Relaxed structures: Y2MnAsO8

One point defect at a time was put into Y2MnAsO8: O vacancy (next to 1 Mn); O vacancy (next to 1 As). The perfect cell has 36 atoms. Its lattice was held, and the atoms relaxed.

Y2MnAsO8 (I-4m2), spin-polarized, relaxed in PBEsol:
{"group": "I-4m2", "cell": {"a": 7.067, "c": 6.224}, "sites": [["As", "2d", 0, 0.5, 0.75], ["Mn", "2b", 0, 0, 0.5], ["O", "8i", 0, 0.1815, 0.3243], ["O", "8i", 0, 0.3181, 0.9278], ["Y", "2a", 0, 0, 0], ["Y", "2c", 0, 0.5, 0.25]]}

Y2MnAsO8 (I-4m2), spin-polarized, relaxed in r2SCAN:
{"group": "I-4m2", "cell": {"a": 7.084, "c": 6.254}, "sites": [["As", "2d", 0, 0.5, 0.75], ["Mn", "2b", 0, 0, 0.5], ["O", "8i", 0, 0.1812, 0.3257], ["O", "8i", 0, 0.3189, 0.9251], ["Y", "2a", 0, 0, 0], ["Y", "2c", 0, 0.5, 0.25]]}

Y2MnAsO8 (I-4m2), spin-polarized, relaxed in r2SCAN+rVV10:
{"group": "I-4m2", "cell": {"a": 7.057, "c": 6.247}, "sites": [["As", "2d", 0, 0.5, 0.75], ["Mn", "2b", 0, 0, 0.5], ["O", "8i", 0, 0.1818, 0.3257], ["O", "8i", 0, 0.3183, 0.9251], ["Y", "2a", 0, 0, 0], ["Y", "2c", 0, 0.5, 0.25]]}

A neutral O vacancy (next to 1 Mn) in Y2MnAsO8 (I-4m2), 36-atom cell, spin-polarized, relaxed in HSE06:
35
Lattice="-7.0867 0 0 0 -7.0867 0 -3.5434 -3.5434 9.3532" pbc="T T T"
Mn -3.543 -3.554 0.059
O -7.087 -4.779 0.423
O -7.087 -2.247 0.529
O -3.543 -4.847 1.091
O -3.543 -2.307 1.16
Y -3.543 -7.112 1.52
As -7.087 -3.563 1.569
O -5.771 -6.984 1.841
O -1.315 -6.984 1.841
O -5.832 -3.573 2.703
O -1.255 -3.573 2.703
Mn -7.087 -7.389 2.92
Y -3.543 -3.552 3.155
O -3.543 -8.35 3.62
O -3.543 -5.788 3.596
O -7.087 -8.252 4.488
As -3.543 -7.055 4.694
Y -7.087 -3.286 4.713
O -4.823 -3.505 5.151
O -2.264 -3.505 5.151
O -4.832 -7.009 5.783
O -2.255 -7.009 5.783
Mn -3.543 -3.499 6.239
Y -7.087 -7.183 6.392
O -7.087 -4.872 6.502
O -7.087 -9.401 6.795
O -3.543 -9.292 7.29
O -3.543 -4.785 7.295
As -7.087 -3.703 7.74
Y -3.543 -7.019 7.809
O -8.366 -7.073 8.324
O -5.808 -7.073 8.324
O -8.368 -3.734 8.8
O -5.806 -3.734 8.8
Y -3.543 -10.582 9.342

A neutral O vacancy (next to 1 Mn) in Y2MnAsO8 (I-4m2), 36-atom cell, spin-polarized, relaxed in PBEsol:
35
Lattice="-7.0673 0 0 0 -7.0673 0 -3.5337 -3.5337 9.3364" pbc="T T T"
Mn -3.534 -3.541 0.039
O -7.067 -4.817 0.436
O -7.067 -2.255 0.464
O -3.534 -4.836 1.113
O -3.534 -2.274 1.154
Y -3.534 -7.084 1.538
As -7.067 -3.551 1.559
O -5.74 -7.007 1.972
O -1.327 -7.007 1.972
O -5.799 -3.556 2.696
O -1.268 -3.556 2.696
Mn -7.067 -7.289 2.95
Y -3.534 -3.539 3.13
O -3.534 -8.342 3.583
O -3.534 -5.769 3.566
O -7.067 -8.222 4.373
As -3.534 -7.044 4.676
Y -7.067 -3.339 4.663
O -4.825 -3.511 5.117
O -2.243 -3.511 5.117
O -4.829 -7.013 5.779
O -2.239 -7.013 5.779
Mn -3.534 -3.515 6.218
Y -7.067 -7.114 6.341
O -7.067 -4.832 6.526
O -7.067 -9.334 6.724
O -3.534 -9.3 7.322
O -3.534 -4.797 7.319
As -7.067 -3.624 7.742
Y -3.534 -7.044 7.784
O -8.349 -7.057 8.26
O -5.786 -7.057 8.26
O -8.351 -3.642 8.839
O -5.784 -3.642 8.839
Y -3.534 -3.532 9.306

A neutral O vacancy (next to 1 Mn) in Y2MnAsO8 (I-4m2), 36-atom cell, spin-polarized, relaxed in r2SCAN:
35
Lattice="-7.0844 0 0 0 -7.0844 0 -3.5422 -3.5422 9.3817" pbc="T T T"
Mn -3.542 -3.551 0.055
O -7.084 -4.779 0.422
O -7.084 -2.236 0.531
O -3.542 -4.851 1.095
O -3.542 -2.296 1.165
Y -3.542 -7.107 1.53
As -7.084 -3.559 1.571
O -5.77 -6.972 1.858
O -1.314 -6.972 1.858
O -5.823 -3.576 2.706
O -1.262 -3.576 2.706
Mn -7.084 -7.357 2.95
Y -3.542 -3.551 3.16
O -3.542 -8.355 3.63
O -3.542 -5.784 3.605
O -7.084 -8.262 4.491
As -3.542 -7.055 4.706
Y -7.084 -3.306 4.72
O -4.83 -3.509 5.162
O -2.255 -3.509 5.162
O -4.836 -7.007 5.796
O -2.248 -7.007 5.796
Mn -3.542 -3.499 6.257
Y -7.084 -7.183 6.403
O -7.084 -4.88 6.53
O -7.084 -9.398 6.815
O -3.542 -9.282 7.316
O -3.542 -4.791 7.323
Y -3.542 -7.017 7.831
As -7.084 -3.703 7.768
O -8.372 -7.068 8.342
O -5.797 -7.068 8.342
O -8.37 -3.732 8.834
O -5.799 -3.732 8.834
Y -3.542 -10.579 9.373

A neutral O vacancy (next to 1 Mn) in Y2MnAsO8 (I-4m2), 36-atom cell, spin-polarized, relaxed in r2SCAN+rVV10:
35
Lattice="-7.0566 0 0 0 -7.0566 0 -3.5283 -3.5283 9.3701" pbc="T T T"
Mn -3.528 -3.537 0.053
O -7.057 -4.759 0.415
O -7.057 -2.217 0.535
O -3.528 -4.837 1.091
O -3.528 -2.284 1.164
Y -3.528 -7.08 1.53
As -7.057 -3.544 1.568
O -5.746 -6.926 1.863
O -1.311 -6.926 1.863
O -5.795 -3.566 2.701
O -1.261 -3.566 2.701
Mn -7.057 -7.314 2.955
Y -3.528 -3.538 3.154
O -3.528 -8.328 3.625
O -3.528 -5.759 3.599
O -7.057 -8.239 4.479
As -3.528 -7.028 4.7
Y -7.057 -3.308 4.711
O -4.815 -3.499 5.156
O -2.242 -3.499 5.156
O -4.822 -6.977 5.788
O -2.235 -6.977 5.788
Mn -3.528 -3.485 6.249
Y -7.057 -7.16 6.392
O -7.057 -4.869 6.522
O -7.057 -9.364 6.807
O -3.528 -9.239 7.306
O -3.528 -4.773 7.316
Y -3.528 -6.986 7.82
As -7.057 -3.695 7.76
O -8.344 -7.038 8.33
O -5.769 -7.038 8.33
O -8.341 -3.724 8.826
O -5.772 -3.724 8.826
Y -3.528 -10.533 9.363

A neutral O vacancy (next to 1 As) in Y2MnAsO8 (I-4m2), 36-atom cell, spin-polarized, relaxed in HSE06:
35
Lattice="-7.0867 0 0 0 -7.0867 0 -3.5434 -3.5434 9.3532" pbc="T T T"
Y -7.087 -0.243 0.018
O -7.087 -2.417 0.44
O -3.543 -4.815 1.082
O -3.543 -2.257 1.058
Y -3.543 -7.074 1.542
As -7.087 -3.82 1.533
O -5.819 -7.069 2.002
O -1.267 -7.069 2.002
O -5.808 -3.504 2.686
O -1.279 -3.504 2.686
Mn -7.087 -7.069 3.108
Y -3.543 -3.508 3.119
O -3.543 -8.328 3.563
O -3.543 -5.771 3.584
O -7.087 -8.322 4.208
O -7.087 -5.791 4.174
Y -7.087 -3.502 4.617
As -3.543 -7.056 4.659
O -4.817 -3.45 5.22
O -2.269 -3.45 5.22
O -4.819 -7.072 5.758
O -2.268 -7.072 5.758
Y -7.087 -7.085 6.233
Mn -3.543 -3.454 6.284
O -7.087 -9.345 6.703
O -7.087 -4.828 6.689
O -3.543 -4.81 7.299
O -3.543 -9.339 7.484
Y -3.543 -7.033 7.747
As -7.087 -3.548 7.779
O -8.373 -7.124 8.272
O -5.8 -7.124 8.272
O -8.366 -3.556 8.88
O -5.808 -3.556 8.88
Mn -7.087 -7.088 9.35

A neutral O vacancy (next to 1 As) in Y2MnAsO8 (I-4m2), 36-atom cell, spin-polarized, relaxed in PBEsol:
35
Lattice="-7.0673 0 0 0 -7.0673 0 -3.5337 -3.5337 9.3364" pbc="T T T"
Y -7.067 -0.238 0.017
O -7.067 -2.406 0.429
O -3.534 -4.808 1.094
O -3.534 -2.238 1.068
Y -3.534 -7.052 1.541
As -7.067 -3.83 1.525
O -5.795 -7.044 1.985
O -1.273 -7.044 1.985
O -5.78 -3.502 2.689
O -1.287 -3.502 2.689
Mn -7.067 -7.05 3.103
Y -3.534 -3.499 3.115
O -3.534 -8.316 3.54
O -3.534 -5.745 3.562
O -7.067 -8.312 4.209
O -7.067 -5.768 4.185
Y -7.067 -3.497 4.61
As -3.534 -7.038 4.651
O -4.815 -3.436 5.195
O -2.252 -3.436 5.195
O -4.817 -7.054 5.762
O -2.25 -7.054 5.762
Y -7.067 -7.067 6.222
Mn -3.534 -3.439 6.272
O -7.067 -9.309 6.672
O -7.067 -4.824 6.662
O -3.534 -4.805 7.293
O -3.534 -9.304 7.49
Y -3.534 -7.015 7.734
As -7.067 -3.537 7.764
O -8.36 -7.109 8.246
O -5.774 -7.109 8.246
O -8.354 -3.54 8.88
O -5.781 -3.54 8.88
Mn -7.067 -7.066 9.334

A neutral O vacancy (next to 1 As) in Y2MnAsO8 (I-4m2), 36-atom cell, spin-polarized, relaxed in r2SCAN:
35
Lattice="-7.0844 0 0 0 -7.0844 0 -3.5422 -3.5422 9.3817" pbc="T T T"
Y -7.084 -0.231 0.018
O -7.084 -2.41 0.444
O -3.542 -4.82 1.091
O -3.542 -2.247 1.066
Y -3.542 -7.072 1.55
As -7.084 -3.826 1.531
O -5.81 -7.066 2.005
O -1.275 -7.066 2.005
O -5.801 -3.507 2.687
O -1.283 -3.507 2.687
Mn -7.084 -7.07 3.12
Y -3.542 -3.508 3.129
O -3.542 -8.33 3.576
O -3.542 -5.764 3.598
O -7.084 -8.332 4.224
O -7.084 -5.785 4.197
Y -7.084 -3.507 4.632
As -3.542 -7.055 4.675
O -4.825 -3.448 5.226
O -2.26 -3.448 5.226
O -4.823 -7.071 5.775
O -2.261 -7.071 5.775
Y -7.084 -7.084 6.253
Mn -3.542 -3.45 6.3
O -7.084 -9.338 6.723
O -7.084 -4.831 6.714
O -3.542 -4.813 7.323
O -3.542 -9.325 7.509
Y -3.542 -7.031 7.773
As -7.084 -3.546 7.804
O -8.378 -7.124 8.294
O -5.791 -7.124 8.294
O -8.369 -3.551 8.907
O -5.8 -3.551 8.907
Mn -7.084 -7.084 9.38

A neutral O vacancy (next to 1 As) in Y2MnAsO8 (I-4m2), 36-atom cell, spin-polarized, relaxed in r2SCAN+rVV10:
35
Lattice="-7.0566 0 0 0 -7.0566 0 -3.5283 -3.5283 9.3701" pbc="T T T"
Y -7.057 -0.22 0.02
O -7.057 -2.396 0.447
O -3.528 -4.804 1.091
O -3.528 -2.232 1.064
Y -3.528 -7.043 1.549
As -7.057 -3.818 1.522
O -5.783 -7.036 2.005
O -1.274 -7.036 2.005
O -5.775 -3.5 2.678
O -1.281 -3.5 2.678
Mn -7.057 -7.044 3.117
Y -3.528 -3.494 3.124
O -3.528 -8.302 3.571
O -3.528 -5.737 3.594
O -7.057 -8.306 4.218
O -7.057 -5.762 4.196
Y -7.057 -3.498 4.625
As -3.528 -7.027 4.67
O -4.81 -3.433 5.218
O -2.247 -3.433 5.218
O -4.809 -7.044 5.769
O -2.248 -7.044 5.769
Y -7.057 -7.058 6.246
Mn -3.528 -3.434 6.291
O -7.057 -9.298 6.713
O -7.057 -4.817 6.707
O -3.528 -4.793 7.313
O -3.528 -9.283 7.5
Y -3.528 -7.002 7.765
As -7.057 -3.531 7.794
O -8.349 -7.099 8.285
O -5.764 -7.099 8.285
O -8.34 -3.533 8.897
O -5.773 -3.533 8.897
Mn -7.057 -7.056 9.369
